Relaxed structures: Fm-3m PbS(100) on Cmce P(010)

5 cells of PbS(100) on 6 of P(010), with [031] along [001]; the film is strained by +4.9% and −4.6% in the plane and +0.2% along its normal. The learned potential PET-MAD placed the film on the substrate, for up to three pairs of terminations. DFT then relaxed up to 6 Å on each side of the interface, with the rest of the substrate held and the rest of the film rigid, and the same atoms of each slab alone.

The interface (120 P, 40 Pb and 40 S atoms), relaxed in r2SCAN+rVV10:
200
Lattice="0 8.9673 0 -9.8614 0 0 0 0 60.48" pbc="T T F"
P -6.582 0.436 6.511
P -3.295 0.436 6.511
P -0.008 0.436 6.511
P -8.226 1.893 6.517
P -4.939 1.893 6.517
P -1.651 1.893 6.517
P -6.582 4.92 6.511
P -3.295 4.92 6.511
P -0.008 4.92 6.511
P -8.226 6.376 6.517
P -4.939 6.376 6.517
P -1.651 6.376 6.517
P -8.225 2.674 8.607
P -4.938 2.674 8.607
P -1.651 2.674 8.607
P -6.583 4.137 8.603
P -3.296 4.137 8.603
P -0.009 4.137 8.603
P -8.225 7.158 8.607
P -4.938 7.158 8.607
P -1.651 7.158 8.607
P -6.583 8.621 8.603
P -3.296 8.621 8.603
P -0.009 8.621 8.603
P -8.218 0.387 11.823
P -4.931 0.387 11.823
P -1.644 0.387 11.823
P -6.574 1.855 11.823
P -3.287 1.855 11.823
P 0 1.855 11.823
P -8.218 4.871 11.823
P -4.931 4.871 11.823
P -1.644 4.871 11.823
P -6.574 6.339 11.823
P -3.287 6.339 11.823
P 0 6.339 11.823
P -6.574 2.629 13.934
P -3.287 2.629 13.934
P 0 2.629 13.934
P -8.218 4.097 13.934
P -4.931 4.097 13.934
P -1.644 4.097 13.934
P -6.574 7.112 13.934
P -3.287 7.112 13.934
P 0 7.112 13.934
P -8.218 8.58 13.934
P -4.931 8.58 13.934
P -1.644 8.58 13.934
P -6.574 0.387 17.152
P -3.287 0.387 17.152
P 0 0.387 17.152
P -8.218 1.855 17.152
P -4.931 1.855 17.152
P -1.644 1.855 17.152
P -6.574 4.871 17.152
P -3.287 4.871 17.152
P 0 4.871 17.152
P -8.218 6.339 17.152
P -4.931 6.339 17.152
P -1.644 6.339 17.152
P -8.218 2.629 19.263
P -4.931 2.629 19.263
P -1.644 2.629 19.263
P -6.574 4.097 19.263
P -3.287 4.097 19.263
P 0 4.097 19.263
P -8.218 7.112 19.263
P -4.931 7.112 19.263
P -1.644 7.112 19.263
P -6.574 8.58 19.263
P -3.287 8.58 19.263
P 0 8.58 19.263
P -8.218 0.387 22.482
P -4.931 0.387 22.482
P -1.644 0.387 22.482
P -6.574 1.855 22.482
P -3.287 1.855 22.482
P 0 1.855 22.482
P -8.218 4.871 22.482
P -4.931 4.871 22.482
P -1.644 4.871 22.482
P -6.574 6.339 22.482
P -3.287 6.339 22.482
P 0 6.339 22.482
P -6.574 2.629 24.593
P -3.287 2.629 24.593
P 0 2.629 24.593
P -8.218 4.097 24.593
P -4.931 4.097 24.593
P -1.644 4.097 24.593
P -6.574 7.112 24.593
P -3.287 7.112 24.593
P 0 7.112 24.593
P -8.218 8.58 24.593
P -4.931 8.58 24.593
P -1.644 8.58 24.593
P -6.569 0.319 27.822
P -3.291 0.338 27.77
P -0.004 0.334 27.79
P -8.211 1.794 27.76
P -4.938 1.813 27.803
P -1.644 1.809 27.792
P -6.572 4.825 27.824
P -3.285 4.818 27.831
P 0 4.823 27.816
P -8.218 6.298 27.826
P -4.928 6.296 27.824
P -1.644 6.296 27.832
P -8.211 2.542 29.881
P -4.926 2.557 29.937
P -1.638 2.575 29.922
P -9.839 4.031 29.928
P -6.578 4.028 29.931
P -3.285 4.047 29.949
P -4.917 7.081 29.935
P -1.657 7.087 29.947
P -0.001 8.548 29.924
P -3.291 8.578 29.901
P -8.236 7.052 29.953
P -6.587 8.527 29.955
Pb -3.93 6.093 33.15
Pb -5.951 0.757 33.161
Pb -1.959 2.515 33.243
Pb -7.932 4.378 33.193
Pb -9.86 7.924 33.227
S -8.621 1.599 33.263
S -4.655 3.385 33.264
S -0.746 5.193 33.285
S -6.609 6.97 33.256
S -2.659 8.765 33.26
S -5.711 0.716 35.997
S -7.682 4.304 36.002
S -3.744 6.093 35.994
S -9.643 7.886 36.046
Pb -8.779 1.635 36.068
S -1.767 2.504 36.065
Pb -4.853 3.429 36.063
Pb -0.914 5.225 36.071
Pb -6.794 7.018 36.06
Pb -2.88 8.8 36.064
Pb -5.756 0.718 39.111
S -8.714 1.615 39.111
Pb -1.811 2.512 39.111
S -4.77 3.409 39.111
Pb -7.728 4.305 39.111
S -0.825 5.202 39.111
Pb -3.784 6.099 39.111
S -6.742 6.995 39.111
Pb -9.7 7.892 39.111
S -2.797 8.789 39.111
S -5.756 0.718 42.088
Pb -8.714 1.615 42.088
S -1.811 2.512 42.088
Pb -4.77 3.409 42.088
S -7.728 4.305 42.088
Pb -0.825 5.202 42.088
S -3.784 6.099 42.088
Pb -6.742 6.995 42.088
S -9.7 7.892 42.088
Pb -2.797 8.789 42.088
Pb -5.756 0.718 45.066
S -8.714 1.615 45.066
Pb -1.811 2.512 45.066
S -4.77 3.409 45.066
Pb -7.728 4.305 45.066
S -0.825 5.202 45.066
Pb -3.784 6.099 45.066
S -6.742 6.995 45.066
Pb -9.7 7.892 45.066
S -2.797 8.789 45.066
S -5.756 0.718 48.044
Pb -8.714 1.615 48.044
S -1.811 2.512 48.044
Pb -4.77 3.409 48.044
S -7.728 4.305 48.044
Pb -0.825 5.202 48.044
S -3.784 6.099 48.044
Pb -6.742 6.995 48.044
S -9.7 7.892 48.044
Pb -2.797 8.789 48.044
Pb -5.743 0.714 51.126
Pb -1.798 2.508 51.126
Pb -7.715 4.301 51.126
Pb -3.771 6.095 51.126
Pb -9.687 7.888 51.126
S -8.688 1.616 51.182
S -4.743 3.409 51.182
S -0.799 5.203 51.182
S -6.716 6.996 51.182
S -2.771 8.79 51.182
S -5.596 0.684 53.911
S -1.652 2.478 53.911
S -7.568 4.271 53.911
S -3.624 6.065 53.911
S -9.541 7.858 53.911
Pb -8.87 1.632 53.974
Pb -4.925 3.425 53.974
Pb -0.98 5.218 53.974
Pb -6.897 7.012 53.974
Pb -2.953 8.806 53.974

The strained slab of Fm-3m PbS(100) alone (40 Pb and 40 S atoms), relaxed in r2SCAN+rVV10:
80
Lattice="0 8.9673 0 -9.8614 0 0 0 0 34.56" pbc="T T F"
Pb -5.929 0.732 6.881
S -8.585 1.583 6.946
Pb -1.984 2.525 6.881
S -4.641 3.376 6.946
Pb -7.901 4.319 6.881
S -0.696 5.17 6.946
Pb -3.957 6.112 6.881
S -6.613 6.963 6.946
Pb -0.012 7.906 6.881
S -2.668 8.757 6.946
S -5.749 0.715 9.672
Pb -8.726 1.608 9.729
S -1.804 2.509 9.672
Pb -4.781 3.402 9.729
S -7.721 4.302 9.672
Pb -0.836 5.195 9.729
S -3.776 6.096 9.672
Pb -6.753 6.989 9.729
S -9.693 7.889 9.672
Pb -2.808 8.782 9.729
Pb -5.782 0.718 12.816
S -8.741 1.615 12.816
Pb -1.838 2.511 12.816
S -4.796 3.408 12.816
Pb -7.754 4.305 12.816
S -0.851 5.201 12.816
Pb -3.81 6.098 12.816
S -6.768 6.995 12.816
Pb -9.727 7.892 12.816
S -2.824 8.788 12.816
S -5.782 0.718 15.793
Pb -8.741 1.615 15.793
S -1.838 2.511 15.793
Pb -4.796 3.408 15.793
S -7.754 4.305 15.793
Pb -0.851 5.201 15.793
S -3.81 6.098 15.793
Pb -6.768 6.995 15.793
S -9.727 7.892 15.793
Pb -2.824 8.788 15.793
Pb -5.782 0.718 18.771
S -8.741 1.615 18.771
Pb -1.838 2.511 18.771
S -4.796 3.408 18.771
Pb -7.754 4.305 18.771
S -0.851 5.201 18.771
Pb -3.81 6.098 18.771
S -6.768 6.995 18.771
Pb -9.727 7.892 18.771
S -2.824 8.788 18.771
S -5.782 0.718 21.749
Pb -8.741 1.615 21.749
S -1.838 2.511 21.749
Pb -4.796 3.408 21.749
S -7.754 4.305 21.749
Pb -0.851 5.201 21.749
S -3.81 6.098 21.749
Pb -6.768 6.995 21.749
S -9.727 7.892 21.749
Pb -2.824 8.788 21.749
Pb -5.769 0.714 24.831
Pb -1.825 2.507 24.831
Pb -7.742 4.301 24.831
Pb -3.797 6.094 24.831
Pb -9.714 7.888 24.831
S -8.714 1.615 24.887
S -4.77 3.409 24.887
S -0.825 5.202 24.887
S -6.742 6.996 24.887
S -2.797 8.789 24.887
S -5.623 0.684 27.616
S -1.678 2.477 27.616
S -7.595 4.271 27.616
S -3.65 6.064 27.616
S -9.567 7.858 27.616
Pb -8.896 1.631 27.679
Pb -4.951 3.425 27.679
Pb -1.007 5.218 27.679
Pb -6.924 7.011 27.679
Pb -2.979 8.805 27.679
